Relaxed point defects in MnNi13O14 (P-1)

Each is one defect in a periodic cell, named by the atoms that it adds and removes. Nearby atoms may have rearranged, and its site needn't be the most stable one. Unless it was free, the lattice is the bulk crystal's, which may come from another functional.

One Ni vacancy (Mn5Ni64O70, net moment 15 μB), relaxed in r2SCAN+U:
139
Lattice="-8.9051 2.7201 6.7466 -1.4915 -9.1992 -6.7476 -1.4964 -19.42 0" pbc="T T T"
Mn -1.49 -9.194 -6.73
O -2.983 -26.524 -6.245
Ni -2.977 -24.547 -5.696
O -2.949 -22.492 -5.261
O -3.015 -9.553 -5.27
Ni -4.441 -26.868 -4.764
Ni -2.976 -20.449 -4.802
Ni -4.455 -13.965 -4.812
O -4.571 -24.848 -4.414
O -1.495 -11.933 -4.351
O -2.972 -18.393 -4.345
O -4.456 -11.94 -4.342
Ni -1.49 -9.898 -3.852
Ni -4.429 -22.891 -3.821
Ni -5.937 -16.362 -3.841
Ni -2.977 -16.358 -3.84
Ni -4.453 -9.88 -3.841
O -4.479 -20.788 -3.392
O -5.952 -14.319 -3.387
O -2.977 -14.31 -3.373
O -1.487 -7.959 -3.39
O -4.458 -7.825 -3.358
Ni -5.909 -25.208 -2.918
Ni -4.464 -18.742 -2.906
Ni -5.951 -12.262 -2.908
Ni -2.976 -12.262 -2.898
O -5.953 -23.179 -2.405
O -2.995 -23.059 -2.362
O -7.432 -16.696 -2.42
O -4.471 -16.687 -2.415
O -5.95 -10.218 -2.4
O -2.977 -10.233 -2.388
Ni -2.936 -8.156 -1.959
Ni -5.936 -21.138 -1.941
Ni -2.988 -21.113 -1.932
Ni -7.428 -14.657 -1.944
Ni -4.466 -14.654 -1.937
Ni -1.488 -14.656 -1.922
Ni -5.948 -8.181 -1.945
O -8.953 -19.071 -1.485
O -5.921 -19.076 -1.487
O -3.014 -19.062 -1.479
O -4.502 -12.595 -1.484
O -1.46 -12.596 -1.48
O -5.942 -6.139 -1.453
O -7.435 -12.613 -1.449
O -3.127 -6.178 -1.276
Ni -10.405 -23.5 -0.954
Ni -7.444 -23.514 -0.977
Ni -8.926 -17.036 -0.969
Ni -5.94 -17.034 -0.966
Ni -2.984 -17.032 -0.952
Ni -7.429 -10.558 -0.973
Ni -4.46 -10.557 -0.97
Ni -1.485 -10.553 -0.968
Ni -2.937 -4.093 -0.997
O -10.404 -21.461 -0.497
O -7.424 -21.521 -0.507
O -4.479 -21.463 -0.47
O -8.918 -14.98 -0.485
O -5.958 -14.984 -0.498
O -2.98 -15.035 -0.512
O -7.424 -8.52 -0.487
O -4.46 -8.502 -0.478
O -1.485 -8.504 -0.483
Ni -10.406 -19.433 0.01
Mn -7.436 -19.428 0.005
Ni -4.462 -19.418 0.007
Mn -8.91 -12.952 0.007
Mn -2.977 -12.961 0.017
Ni -5.939 -12.946 -0.014
Ni -7.439 -6.471 -0.011
Mn -4.465 -6.478 0.006
Ni -1.489 -6.468 -0.024
O -10.406 -17.381 0.479
O -4.478 -17.392 0.481
O -7.436 -17.328 0.489
O -8.909 -10.925 0.489
O -5.951 -10.906 0.478
O -2.977 -10.852 0.492
O -7.42 -4.452 0.471
O -4.456 -4.454 0.482
O -1.491 -4.447 0.485
Ni -8.918 -21.814 0.955
Ni -10.41 -15.348 0.962
Ni -7.428 -15.345 0.964
Ni -4.478 -15.338 0.954
Ni -8.908 -8.867 0.96
Ni -5.945 -8.879 0.956
Ni -2.961 -8.863 0.968
Ni -4.445 -2.391 0.965
Ni -1.492 -2.393 0.959
O -7.519 -13.268 1.358
O -5.855 -6.794 1.362
O -8.954 -19.758 1.487
O -5.917 -19.774 1.488
O -10.404 -13.293 1.453
O -4.532 -13.279 1.477
O -8.843 -6.836 1.475
O -2.965 -6.817 1.458
Ni -8.93 -17.722 1.939
Ni -5.936 -17.713 1.937
Ni -10.411 -11.24 1.934
Ni -7.427 -11.229 1.937
Ni -4.462 -11.245 1.936
Ni -5.958 -4.749 1.932
Ni -8.943 -4.728 1.981
O -8.808 -2.724 2.341
O -8.925 -15.666 2.398
O -5.966 -15.665 2.411
O -7.411 -9.194 2.397
O -4.469 -9.191 2.397
O -5.925 -2.728 2.408
Ni -10.436 -20.167 2.93
Ni -8.93 -13.638 2.91
Ni -5.933 -13.639 2.91
Ni -7.435 -7.155 2.908
Ni -5.947 -0.69 2.9
O -7.431 -18.066 3.367
O -10.395 -18.044 3.379
O -8.916 -11.597 3.358
O -5.957 -11.59 3.369
O -7.413 -5.119 3.376
Ni -10.401 -16.017 3.85
Ni -7.432 -16.016 3.84
Ni -8.914 -9.541 3.843
Ni -5.94 -9.541 3.846
Ni -7.468 -3.061 3.83
O -10.395 -13.978 4.34
O -7.437 -13.965 4.319
O -8.898 -7.497 4.347
O -7.412 -1.038 4.351
Ni -7.438 -11.931 4.812
Ni -8.945 -5.434 4.784
Ni -7.424 1.006 4.808
O -8.879 -16.35 5.263
O -8.754 -3.452 5.469
Ni -8.946 -1.382 5.745
O -8.891 0.623 6.265
